Relaxed structures from a DFT study of these cases:
- the reaction C2H5O* + H2 → EtOH + H* at a full inhibitor layer of ethanol (bound by EtOH → C2H5O* + ½ H2; 4.7 per nm²) on bare Cu(111)
- H2 adsorbed on a full inhibitor layer of ethanol (bound by EtOH → C2H5O* + ½ H2; 4.7 per nm²) on bare Cu(111)

They can include metastable forms and reference structures, such as a clean host or a free molecule. Learned potentials proposed many of the starting structures, and made any amorphous part.

A slab (C14Cu108H35O7), relaxed in r2SCAN+rVV10 with the first 54 atoms held:
164
Lattice="13.0813 0 0 -6.5407 11.3288 0 0 0 25" pbc="T T F"
Cu 2.907 0 6
Cu 7.267 0 6
Cu 11.628 0 6
Cu 0.727 1.259 6
Cu 5.087 1.259 6
Cu 9.448 1.259 6
Cu -1.454 2.518 6
Cu 2.907 2.518 6
Cu 7.267 2.518 6
Cu 0.727 3.776 6
Cu 5.087 3.776 6
Cu 9.448 3.776 6
Cu -1.454 5.035 6
Cu 2.907 5.035 6
Cu 7.267 5.035 6
Cu -3.634 6.294 6
Cu 0.727 6.294 6
Cu 5.087 6.294 6
Cu -1.454 7.553 6
Cu 2.907 7.553 6
Cu 7.267 7.553 6
Cu -3.634 8.811 6
Cu 0.727 8.811 6
Cu 5.087 8.811 6
Cu -5.814 10.07 6
Cu -1.453 10.07 6
Cu 2.907 10.07 6
Cu 1.454 0 8.056
Cu 5.814 0 8.056
Cu 10.174 0 8.056
Cu -0.727 1.259 8.056
Cu 3.634 1.259 8.056
Cu 7.994 1.259 8.056
Cu 1.454 2.518 8.056
Cu 5.814 2.518 8.056
Cu 10.174 2.518 8.056
Cu -0.727 3.776 8.056
Cu 3.634 3.776 8.056
Cu 7.994 3.776 8.056
Cu -2.907 5.035 8.056
Cu 1.454 5.035 8.056
Cu 5.814 5.035 8.056
Cu -0.727 6.294 8.056
Cu 3.634 6.294 8.056
Cu 7.994 6.294 8.056
Cu -2.907 7.553 8.056
Cu 1.454 7.553 8.056
Cu 5.814 7.553 8.056
Cu -5.087 8.811 8.056
Cu -0.727 8.811 8.056
Cu 3.634 8.811 8.056
Cu -2.907 10.07 8.056
Cu 1.454 10.07 8.056
Cu 5.814 10.07 8.056
Cu 2.177 1.246 10.083
Cu 6.51 1.248 10.089
Cu 10.896 1.242 10.132
Cu -0.025 2.528 10.128
Cu 4.345 2.493 10.087
Cu 8.722 2.506 10.083
Cu 2.175 3.757 10.119
Cu 6.547 3.783 10.096
Cu 10.885 3.757 10.085
Cu 0 5.027 10.08
Cu 4.334 5.012 10.09
Cu 8.716 5.018 10.131
Cu -2.199 6.308 10.131
Cu 2.173 6.28 10.107
Cu 6.546 6.28 10.081
Cu 0.002 7.547 10.149
Cu 4.352 7.55 10.109
Cu 8.71 7.533 10.084
Cu -2.182 8.801 10.078
Cu 2.158 8.794 10.118
Cu 6.535 8.787 10.113
Cu -0.002 10.037 10.104
Cu -4.38 10.082 10.123
Cu 4.35 10.055 10.11
Cu -2.183 11.313 10.125
Cu 2.193 11.323 10.114
Cu 6.52 11.308 10.079
Cu 7.247 0.028 12.077
Cu 11.609 0.025 12.144
Cu 0.708 1.252 12.06
Cu 2.889 2.522 12.122
Cu 7.238 2.502 12.085
Cu 5.096 3.76 12.087
Cu 9.42 3.794 12.131
Cu -1.475 5.028 12.064
Cu 5.085 6.248 12.078
Cu 0.685 6.292 12.125
Cu 2.941 7.479 12.141
Cu 7.252 7.552 12.121
Cu -3.654 8.806 12.056
Cu -1.477 10.089 12.114
Cu 2.891 10.111 12.139
Cu 9.384 1.216 12.178
Cu 5.147 1.26 12.191
Cu -1.41 2.516 12.193
Cu 0.691 3.716 12.171
Cu 2.996 5.003 12.172
Cu 7.213 4.952 12.185
Cu -3.598 6.286 12.193
Cu -1.497 7.496 12.192
Cu 5.07 8.716 12.151
Cu 0.74 8.825 12.235
Cu -5.782 10.056 12.158
Cu -3.682 11.271 12.177
O 3.608 1.264 13.518
O 10.127 2.521 13.52
O 1.478 5.039 13.485
O 7.928 6.278 13.526
O 2.367 8.766 13.545
O 5.762 10.039 13.505
O -0.907 8.849 13.568
H -3.351 9.08 14.647
H 5.618 6.706 14.817
C 3.557 1.455 14.925
C 9.987 2.593 14.931
H 4.165 3.516 14.856
H 8.017 3.451 14.872
C 1.425 5.045 14.905
C 7.745 6.381 14.932
C -1.218 9.086 14.933
C 5.904 10.086 14.917
H -5.194 10.913 14.891
H 0.058 0.795 14.957
H 8.033 1.689 14.988
H -0.698 4.738 14.997
H 6.081 5.015 15.036
H -0.212 6.436 14.989
C 2.42 8.822 14.958
H 2.864 10.923 15.009
H 5.499 2.375 15.076
H -2.667 7.507 15.088
H -1.143 10.164 15.129
H 1.146 10.547 15.113
H 2.519 1.667 15.211
H 7.993 7.402 15.243
C 8.528 2.601 15.332
H 10.484 3.505 15.286
H 1.683 4.043 15.271
H 2.185 5.743 15.28
C 6.325 6.04 15.326
H 3.414 8.489 15.29
C -2.601 8.582 15.275
H 6.223 9.096 15.27
C -6.172 11.139 15.325
H 3.849 0.518 15.418
H 10.508 1.735 15.379
C 4.463 2.588 15.354
C 0.045 5.446 15.377
H 8.454 5.704 15.427
H 1.685 8.119 15.371
C 2.138 10.228 15.441
H 4.926 10.298 15.365
H -0.47 8.587 15.563
H -2.844 8.775 16.325
H 4.411 2.74 16.436
H 8.42 2.672 16.418
H 6.186 6.143 16.406
H -6.072 11.186 16.413
H -0.012 5.466 16.469
H 2.189 10.295 16.531

A slab (C14Cu108H37O7), relaxed in r2SCAN+rVV10 with the first 54 atoms held:
166
Lattice="13.0813 0 0 -6.5407 11.3288 0 0 0 25" pbc="T T F"
Cu 2.907 0 6
Cu 7.267 0 6
Cu 11.628 0 6
Cu 0.727 1.259 6
Cu 5.087 1.259 6
Cu 9.448 1.259 6
Cu -1.454 2.518 6
Cu 2.907 2.518 6
Cu 7.267 2.518 6
Cu 0.727 3.776 6
Cu 5.087 3.776 6
Cu 9.448 3.776 6
Cu -1.454 5.035 6
Cu 2.907 5.035 6
Cu 7.267 5.035 6
Cu -3.634 6.294 6
Cu 0.727 6.294 6
Cu 5.087 6.294 6
Cu -1.454 7.553 6
Cu 2.907 7.553 6
Cu 7.267 7.553 6
Cu -3.634 8.811 6
Cu 0.727 8.811 6
Cu 5.087 8.811 6
Cu -5.814 10.07 6
Cu -1.453 10.07 6
Cu 2.907 10.07 6
Cu 1.454 0 8.056
Cu 5.814 0 8.056
Cu 10.174 0 8.056
Cu -0.727 1.259 8.056
Cu 3.634 1.259 8.056
Cu 7.994 1.259 8.056
Cu 1.454 2.518 8.056
Cu 5.814 2.518 8.056
Cu 10.174 2.518 8.056
Cu -0.727 3.776 8.056
Cu 3.634 3.776 8.056
Cu 7.994 3.776 8.056
Cu -2.907 5.035 8.056
Cu 1.454 5.035 8.056
Cu 5.814 5.035 8.056
Cu -0.727 6.294 8.056
Cu 3.634 6.294 8.056
Cu 7.994 6.294 8.056
Cu -2.907 7.553 8.056
Cu 1.454 7.553 8.056
Cu 5.814 7.553 8.056
Cu -5.087 8.811 8.056
Cu -0.727 8.811 8.056
Cu 3.634 8.811 8.056
Cu -2.907 10.07 8.056
Cu 1.454 10.07 8.056
Cu 5.814 10.07 8.056
Cu 2.176 1.246 10.083
Cu 6.509 1.248 10.089
Cu 10.897 1.241 10.137
Cu -0.025 2.53 10.133
Cu 4.344 2.493 10.087
Cu 8.722 2.506 10.083
Cu 2.171 3.757 10.121
Cu 6.547 3.783 10.096
Cu 10.885 3.757 10.086
Cu 0.001 5.026 10.082
Cu 4.335 5.012 10.088
Cu 8.716 5.019 10.13
Cu -2.199 6.308 10.131
Cu 2.175 6.283 10.106
Cu 6.546 6.281 10.08
Cu 0.002 7.547 10.148
Cu 4.351 7.549 10.109
Cu 8.71 7.533 10.084
Cu -2.181 8.801 10.078
Cu 2.158 8.794 10.118
Cu 6.535 8.787 10.112
Cu -0.001 10.037 10.103
Cu -4.38 10.082 10.124
Cu 4.351 10.056 10.11
Cu -2.183 11.314 10.127
Cu 2.193 11.325 10.113
Cu 6.519 11.307 10.081
Cu 7.245 0.029 12.077
Cu 0.705 1.252 12.062
Cu 2.886 2.522 12.12
Cu 7.237 2.503 12.084
Cu 5.095 3.761 12.086
Cu 9.42 3.795 12.127
Cu -1.474 5.027 12.066
Cu 5.086 6.249 12.077
Cu 0.69 6.291 12.121
Cu 2.941 7.483 12.147
Cu 7.253 7.551 12.118
Cu 5.07 8.717 12.147
Cu -3.652 8.806 12.058
Cu -1.477 10.088 12.115
Cu 2.892 10.112 12.134
Cu 11.611 0.023 12.152
Cu 9.383 1.217 12.181
Cu 5.144 1.261 12.195
Cu -1.415 2.515 12.2
Cu 0.688 3.717 12.188
Cu 2.996 5.005 12.165
Cu 7.213 4.954 12.184
Cu -3.598 6.286 12.194
Cu -1.495 7.498 12.192
Cu 0.743 8.826 12.232
Cu -5.783 10.054 12.159
Cu -3.683 11.27 12.18
O 3.6 1.269 13.52
O 10.108 2.529 13.528
O 1.496 5.051 13.491
O 7.921 6.284 13.53
O 5.761 10.021 13.51
O -0.898 8.848 13.57
O 2.37 8.782 13.551
H -3.339 8.827 14.611
H 4.157 3.538 14.822
H 7.966 3.515 14.793
H 5.581 6.662 14.776
C 3.525 1.487 14.922
H -0.133 2.626 14.864
C 9.929 2.647 14.932
C 1.515 5.202 14.904
C 7.715 6.403 14.931
H -0.03 6.685 14.897
C -1.236 9.096 14.927
C 5.888 10.024 14.926
H 2.841 11.009 14.927
H 0.607 0.43 14.959
H 7.967 1.757 14.964
H 6.088 4.992 15.045
C 2.435 8.899 14.961
H -5.05 10.231 14.953
H 5.475 2.388 15.084
H -0.618 5.038 15.132
H -2.499 7.367 15.144
H -1.283 10.181 15.087
H 1.129 10.606 15.051
H 2.485 1.718 15.185
H 2.329 5.891 15.168
H 7.931 7.436 15.231
C 4.438 2.617 15.343
C 8.46 2.676 15.293
H 10.425 3.567 15.27
C 6.299 6.03 15.312
C -2.555 8.45 15.279
H 3.438 8.602 15.296
H 5.898 8.985 15.281
H 3.796 0.556 15.438
H 10.431 1.802 15.422
H 1.741 4.23 15.359
C 0.186 5.733 15.389
H 8.435 5.754 15.448
H 1.718 8.201 15.411
C 2.128 10.318 15.388
H 5.008 10.515 15.359
C -5.932 10.74 15.351
H -0.14 2.624 15.612
H -0.439 8.706 15.574
H -2.844 8.667 16.312
H 4.373 2.793 16.42
H 8.323 2.782 16.373
H 6.139 6.155 16.387
H -5.851 10.785 16.441
H 0.189 5.885 16.472
H 2.18 10.429 16.475

A slab (C14Cu108H37O7), relaxed in r2SCAN+rVV10 with the first 54 atoms held:
166
Lattice="13.0813 0 0 -6.5407 11.3288 0 0 0 25" pbc="T T F"
Cu 2.907 0 6
Cu 7.267 0 6
Cu 11.628 0 6
Cu 0.727 1.259 6
Cu 5.087 1.259 6
Cu 9.448 1.259 6
Cu -1.454 2.518 6
Cu 2.907 2.518 6
Cu 7.267 2.518 6
Cu 0.727 3.776 6
Cu 5.087 3.776 6
Cu 9.448 3.776 6
Cu -1.454 5.035 6
Cu 2.907 5.035 6
Cu 7.267 5.035 6
Cu -3.634 6.294 6
Cu 0.727 6.294 6
Cu 5.087 6.294 6
Cu -1.454 7.553 6
Cu 2.907 7.553 6
Cu 7.267 7.553 6
Cu -3.634 8.811 6
Cu 0.727 8.811 6
Cu 5.087 8.811 6
Cu -5.814 10.07 6
Cu -1.453 10.07 6
Cu 2.907 10.07 6
Cu 1.454 0 8.056
Cu 5.814 0 8.056
Cu 10.174 0 8.056
Cu -0.727 1.259 8.056
Cu 3.634 1.259 8.056
Cu 7.994 1.259 8.056
Cu 1.454 2.518 8.056
Cu 5.814 2.518 8.056
Cu 10.174 2.518 8.056
Cu -0.727 3.776 8.056
Cu 3.634 3.776 8.056
Cu 7.994 3.776 8.056
Cu -2.907 5.035 8.056
Cu 1.454 5.035 8.056
Cu 5.814 5.035 8.056
Cu -0.727 6.294 8.056
Cu 3.634 6.294 8.056
Cu 7.994 6.294 8.056
Cu -2.907 7.553 8.056
Cu 1.454 7.553 8.056
Cu 5.814 7.553 8.056
Cu -5.087 8.811 8.056
Cu -0.727 8.811 8.056
Cu 3.634 8.811 8.056
Cu -2.907 10.07 8.056
Cu 1.454 10.07 8.056
Cu 5.814 10.07 8.056
Cu 2.179 1.247 10.086
Cu 6.511 1.247 10.087
Cu 10.896 1.242 10.135
Cu -0.025 2.529 10.129
Cu 4.344 2.494 10.088
Cu 8.722 2.505 10.082
Cu 2.176 3.758 10.121
Cu 6.546 3.783 10.096
Cu 10.885 3.756 10.083
Cu 0.001 5.027 10.08
Cu 4.334 5.014 10.091
Cu 8.714 5.018 10.129
Cu -2.201 6.306 10.125
Cu 2.174 6.282 10.11
Cu 6.546 6.281 10.08
Cu 0.005 7.545 10.143
Cu 8.71 7.534 10.083
Cu 4.352 7.552 10.111
Cu -2.18 8.803 10.081
Cu 2.157 8.795 10.118
Cu 6.535 8.787 10.113
Cu -0.004 10.036 10.109
Cu -4.38 10.082 10.123
Cu 4.352 10.056 10.109
Cu -2.182 11.31 10.127
Cu 2.193 11.325 10.113
Cu 6.521 11.309 10.079
Cu 7.247 0.026 12.077
Cu 11.61 0.027 12.144
Cu 0.708 1.253 12.061
Cu 2.889 2.527 12.132
Cu 7.237 2.502 12.083
Cu 5.095 3.762 12.088
Cu 9.419 3.793 12.123
Cu -1.476 5.024 12.06
Cu 0.684 6.288 12.126
Cu 5.087 6.252 12.079
Cu 2.942 7.484 12.147
Cu 7.254 7.552 12.12
Cu -3.653 8.806 12.059
Cu -1.481 10.093 12.137
Cu 2.891 10.11 12.131
Cu 9.384 1.219 12.183
Cu 5.146 1.26 12.18
Cu -1.412 2.517 12.195
Cu 0.694 3.716 12.171
Cu 2.997 5.009 12.177
Cu 7.213 4.953 12.184
Cu -3.6 6.285 12.19
Cu -1.496 7.487 12.172
Cu 5.074 8.721 12.156
Cu 0.745 8.818 12.233
Cu -5.782 10.055 12.158
Cu -3.682 11.27 12.177
O 3.619 1.261 13.514
O 10.121 2.537 13.525
O 1.477 5.04 13.49
O 7.923 6.279 13.529
O -0.886 8.811 13.547
O 5.767 10.051 13.512
O 2.385 8.782 13.552
H 7.959 3.463 14.803
H 5.604 6.746 14.791
H -3.223 9.1 14.834
H 0.172 0.805 14.894
C 3.664 1.377 14.928
C 9.956 2.678 14.929
H 4.254 3.444 14.919
C 1.425 5.022 14.909
C 7.725 6.396 14.932
H -2.711 7.408 14.909
C -1.092 8.817 14.949
C 5.93 10.128 14.921
H -5.132 10.868 14.869
H 2.924 11.005 14.908
H 8.033 1.71 15.005
H 5.605 2.306 14.999
H -0.437 3.966 15.03
H 6.043 5.052 15.034
H -0.61 5.725 14.984
C 2.509 8.897 14.957
H 1.217 10.609 15.099
H 10.412 3.627 15.24
H 7.983 7.417 15.238
H 4.004 0.418 15.344
H 2.647 1.558 15.299
C 8.493 2.653 15.311
H 2.017 4.171 15.27
H 1.896 5.938 15.287
C 6.297 6.077 15.315
C -2.506 8.41 15.296
H 3.523 8.591 15.252
H 6.213 9.135 15.295
H -0.874 9.821 15.336
C -6.101 11.149 15.294
H 10.502 1.866 15.43
C 4.588 2.496 15.353
C -0.005 4.905 15.386
H 8.42 5.715 15.443
H -0.379 8.122 15.413
H 1.807 8.205 15.438
C 2.227 10.317 15.398
H 4.968 10.392 15.376
H 4.606 2.597 16.442
H 8.366 2.774 16.391
H 6.148 6.194 16.392
H -2.666 8.411 16.378
H -6 11.228 16.38
H -0.062 4.927 16.478
H 2.322 10.428 16.482
H -3.562 10.874 17.469
H -3.431 10.913 18.199

A slab (C14Cu108H35O7), relaxed in r2SCAN+rVV10 with the first 54 atoms held:
164
Lattice="13.0813 0 0 -6.5407 11.3288 0 0 0 25" pbc="T T F"
Cu 2.907 0 6
Cu 7.267 0 6
Cu 11.628 0 6
Cu 0.727 1.259 6
Cu 5.087 1.259 6
Cu 9.448 1.259 6
Cu -1.454 2.518 6
Cu 2.907 2.518 6
Cu 7.267 2.518 6
Cu 0.727 3.776 6
Cu 5.087 3.776 6
Cu 9.448 3.776 6
Cu -1.454 5.035 6
Cu 2.907 5.035 6
Cu 7.267 5.035 6
Cu -3.634 6.294 6
Cu 0.727 6.294 6
Cu 5.087 6.294 6
Cu -1.454 7.553 6
Cu 2.907 7.553 6
Cu 7.267 7.553 6
Cu -3.634 8.811 6
Cu 0.727 8.811 6
Cu 5.087 8.811 6
Cu -5.814 10.07 6
Cu -1.453 10.07 6
Cu 2.907 10.07 6
Cu 1.454 0 8.056
Cu 5.814 0 8.056
Cu 10.174 0 8.056
Cu -0.727 1.259 8.056
Cu 3.634 1.259 8.056
Cu 7.994 1.259 8.056
Cu 1.454 2.518 8.056
Cu 5.814 2.518 8.056
Cu 10.174 2.518 8.056
Cu -0.727 3.776 8.056
Cu 3.634 3.776 8.056
Cu 7.994 3.776 8.056
Cu -2.907 5.035 8.056
Cu 1.454 5.035 8.056
Cu 5.814 5.035 8.056
Cu -0.727 6.294 8.056
Cu 3.634 6.294 8.056
Cu 7.994 6.294 8.056
Cu -2.907 7.553 8.056
Cu 1.454 7.553 8.056
Cu 5.814 7.553 8.056
Cu -5.087 8.811 8.056
Cu -0.727 8.811 8.056
Cu 3.634 8.811 8.056
Cu -2.907 10.07 8.056
Cu 1.454 10.07 8.056
Cu 5.814 10.07 8.056
Cu 6.51 1.245 10.089
Cu 10.895 1.245 10.119
Cu 2.162 1.251 10.11
Cu -0.009 2.515 10.148
Cu 4.345 2.495 10.086
Cu 8.723 2.499 10.082
Cu 2.181 3.766 10.12
Cu 6.548 3.781 10.096
Cu 10.891 3.753 10.079
Cu 0.003 5.027 10.074
Cu 4.339 5.017 10.099
Cu 8.715 5.014 10.125
Cu -2.201 6.306 10.124
Cu 2.175 6.287 10.118
Cu 6.549 6.282 10.086
Cu 0 7.544 10.136
Cu 4.341 7.537 10.078
Cu 8.709 7.524 10.088
Cu -2.186 8.803 10.083
Cu 2.154 8.794 10.119
Cu 6.555 8.794 10.112
Cu -0.007 10.038 10.104
Cu -4.379 10.08 10.117
Cu 4.344 10.068 10.097
Cu -2.187 11.313 10.126
Cu 2.188 11.318 10.119
Cu 6.531 11.32 10.087
Cu 7.248 0.02 12.08
Cu 0.722 1.28 12.15
Cu 2.897 2.543 12.129
Cu 7.239 2.498 12.083
Cu 5.098 3.771 12.091
Cu 9.418 3.779 12.118
Cu -1.473 5.028 12.056
Cu 0.689 6.303 12.12
Cu 5.092 6.276 12.084
Cu -3.661 8.798 12.059
Cu 5.099 8.768 12.064
Cu -1.482 10.093 12.137
Cu 5.043 11.281 12.126
Cu 9.388 1.197 12.18
Cu 5.145 1.262 12.182
Cu -1.428 2.537 12.162
Cu 0.698 3.743 12.163
Cu 3.003 5.028 12.184
Cu 7.214 4.956 12.179
Cu -3.599 6.276 12.183
Cu -1.502 7.484 12.172
Cu 2.961 7.513 12.155
Cu 7.233 7.575 12.167
Cu 0.754 8.824 12.212
Cu 7.259 10.022 12.191
Cu 2.903 10.079 12.159
Cu -3.674 11.248 12.16
O 13.018 0.056 13.541
O 3.588 1.241 13.494
O 10.139 2.508 13.517
O 1.472 5.063 13.49
O 7.963 6.256 13.52
O -0.82 8.799 13.514
O 2.454 8.759 13.619
H 7.924 3.356 14.756
H 3.049 11.053 14.835
C 3.6 1.337 14.911
C 9.961 2.681 14.917
H 4.205 3.402 14.928
C 1.388 5.077 14.908
H -0.72 5.508 14.93
C 7.864 6.306 14.937
C -0.863 8.79 14.93
H 4.062 8.775 14.911
C 2.969 8.912 14.93
C 12.923 0.021 14.958
H 8.089 1.618 15.027
H 5.543 2.252 15.041
H -0.324 3.786 15.018
H 5.771 6.804 14.956
H -3.004 8.935 15.017
H 6.102 5.072 15.066
H -2.388 7.281 15.07
H 6.925 9.281 15.129
H 10.37 3.66 15.201
H -4.79 10.4 15.23
H 5.334 11.188 15.241
H 3.929 0.374 15.325
H 2.572 1.516 15.258
C 8.498 2.595 15.296
H 2.082 4.327 15.308
H 1.717 6.061 15.266
H 8.21 7.289 15.276
H -0.055 8.144 15.302
H -0.667 9.808 15.293
H 0.143 0.999 15.358
H 10.542 1.913 15.444
C 4.518 2.449 15.368
C -0.024 4.781 15.361
H 8.543 5.553 15.362
C 6.443 6.058 15.392
C -2.207 8.301 15.42
C -5.831 10.248 15.524
C 2.626 10.278 15.483
H 1.544 10.421 15.508
H 2.554 8.124 15.574
H 8.362 2.752 16.37
H 4.507 2.546 16.457
H -0.106 4.818 16.45
H 6.368 6.115 16.482
H -2.264 8.316 16.512
H 3.023 10.409 16.494
H -5.889 10.22 16.616

A slab (C12Cu108H31O6), relaxed in r2SCAN+rVV10 with the first 54 atoms held:
157
Lattice="13.0813 0 0 -6.5407 11.3288 0 0 0 25" pbc="T T F"
Cu 2.907 0 6
Cu 7.267 0 6
Cu 11.628 0 6
Cu 0.727 1.259 6
Cu 5.087 1.259 6
Cu 9.448 1.259 6
Cu -1.454 2.518 6
Cu 2.907 2.518 6
Cu 7.267 2.518 6
Cu 0.727 3.776 6
Cu 5.087 3.776 6
Cu 9.448 3.776 6
Cu -1.454 5.035 6
Cu 2.907 5.035 6
Cu 7.267 5.035 6
Cu -3.634 6.294 6
Cu 0.727 6.294 6
Cu 5.087 6.294 6
Cu -1.454 7.553 6
Cu 2.907 7.553 6
Cu 7.267 7.553 6
Cu -3.634 8.811 6
Cu 0.727 8.811 6
Cu 5.087 8.811 6
Cu -5.814 10.07 6
Cu -1.453 10.07 6
Cu 2.907 10.07 6
Cu 1.454 0 8.056
Cu 5.814 0 8.056
Cu 10.174 0 8.056
Cu -0.727 1.259 8.056
Cu 3.634 1.259 8.056
Cu 7.994 1.259 8.056
Cu 1.454 2.518 8.056
Cu 5.814 2.518 8.056
Cu 10.174 2.518 8.056
Cu -0.727 3.776 8.056
Cu 3.634 3.776 8.056
Cu 7.994 3.776 8.056
Cu -2.907 5.035 8.056
Cu 1.454 5.035 8.056
Cu 5.814 5.035 8.056
Cu -0.727 6.294 8.056
Cu 3.634 6.294 8.056
Cu 7.994 6.294 8.056
Cu -2.907 7.553 8.056
Cu 1.454 7.553 8.056
Cu 5.814 7.553 8.056
Cu -5.087 8.811 8.056
Cu -0.727 8.811 8.056
Cu 3.634 8.811 8.056
Cu -2.907 10.07 8.056
Cu 1.454 10.07 8.056
Cu 5.814 10.07 8.056
Cu 6.51 1.244 10.093
Cu 2.164 1.256 10.103
Cu 10.9 1.258 10.12
Cu -0.018 2.521 10.111
Cu 4.346 2.499 10.085
Cu 8.723 2.5 10.084
Cu 10.899 3.744 10.103
Cu 2.169 3.761 10.131
Cu 6.551 3.782 10.097
Cu 0.005 5.016 10.092
Cu 4.34 5.018 10.096
Cu 8.72 5.015 10.125
Cu -2.2 6.309 10.125
Cu 2.172 6.286 10.111
Cu 6.553 6.281 10.09
Cu -0.005 7.548 10.146
Cu 4.343 7.539 10.089
Cu 8.706 7.531 10.094
Cu -2.19 8.803 10.087
Cu 2.15 8.796 10.129
Cu 6.543 8.779 10.092
Cu -0.007 10.038 10.104
Cu -4.368 10.083 10.1
Cu 4.337 10.053 10.086
Cu -2.191 11.321 10.128
Cu 2.195 11.317 10.121
Cu 6.531 11.326 10.075
Cu 7.259 0.022 12.077
Cu 0.675 1.219 12.136
Cu 2.91 2.53 12.119
Cu 7.245 2.5 12.086
Cu 5.106 3.772 12.091
Cu 9.421 3.793 12.124
Cu -1.486 5.04 12.06
Cu 0.68 6.297 12.12
Cu 5.091 6.281 12.081
Cu 2.967 7.503 12.14
Cu -3.68 8.819 12.068
Cu 5.109 8.8 12.096
Cu -1.494 10.104 12.113
Cu 7.229 10.062 12.123
Cu 5.088 11.267 12.094
Cu 9.409 1.191 12.175
Cu 5.152 1.263 12.194
Cu -1.409 2.488 12.249
Cu 0.69 3.706 12.208
Cu 3.005 5.012 12.173
Cu 7.216 4.962 12.18
Cu -3.611 6.294 12.186
Cu -1.511 7.501 12.193
Cu 7.224 7.603 12.171
Cu 0.74 8.833 12.239
Cu 2.935 10.084 12.18
Cu -3.725 11.258 12.179
H 0.064 2.416 13.189
O 3.591 1.239 13.489
O 10.063 2.523 13.516
O 1.498 5.088 13.482
O 7.932 6.276 13.515
O -0.893 8.863 13.54
O 2.357 8.733 13.568
H -3.252 9.172 14.771
C 3.502 1.373 14.904
C 9.949 2.595 14.93
H 7.95 3.385 14.904
H 4.043 3.457 14.912
H -0.726 4.777 14.934
C 1.406 5.03 14.9
C 7.781 6.354 14.928
H 5.66 6.701 14.871
C -1.106 9.104 14.923
H 8.031 1.623 15.02
H 6.108 4.997 15.035
H -0.193 6.46 14.997
C 2.6 8.776 14.964
H 3.117 10.857 14.998
H 5.407 2.351 15.125
H -0.981 10.178 15.115
H 2.449 1.528 15.17
H 1.622 4.004 15.222
H 8.037 7.371 15.248
H -2.594 7.572 15.152
H 3.624 8.429 15.157
H 10.42 3.528 15.268
H 2.177 5.685 15.326
C 6.368 6.013 15.345
C -2.482 8.642 15.345
H 1.401 10.533 15.283
H 3.825 0.431 15.363
H 10.511 1.761 15.368
C 4.359 2.522 15.387
C 8.498 2.553 15.356
C 0.027 5.451 15.354
H 8.499 5.666 15.393
H 1.914 8.079 15.464
H -0.334 8.578 15.499
C 2.414 10.181 15.494
H 8.405 2.622 16.443
H -0.054 5.433 16.444
H 6.255 6.089 16.43
H -2.654 8.827 16.409
H 4.282 2.639 16.471
H 2.585 10.225 16.573
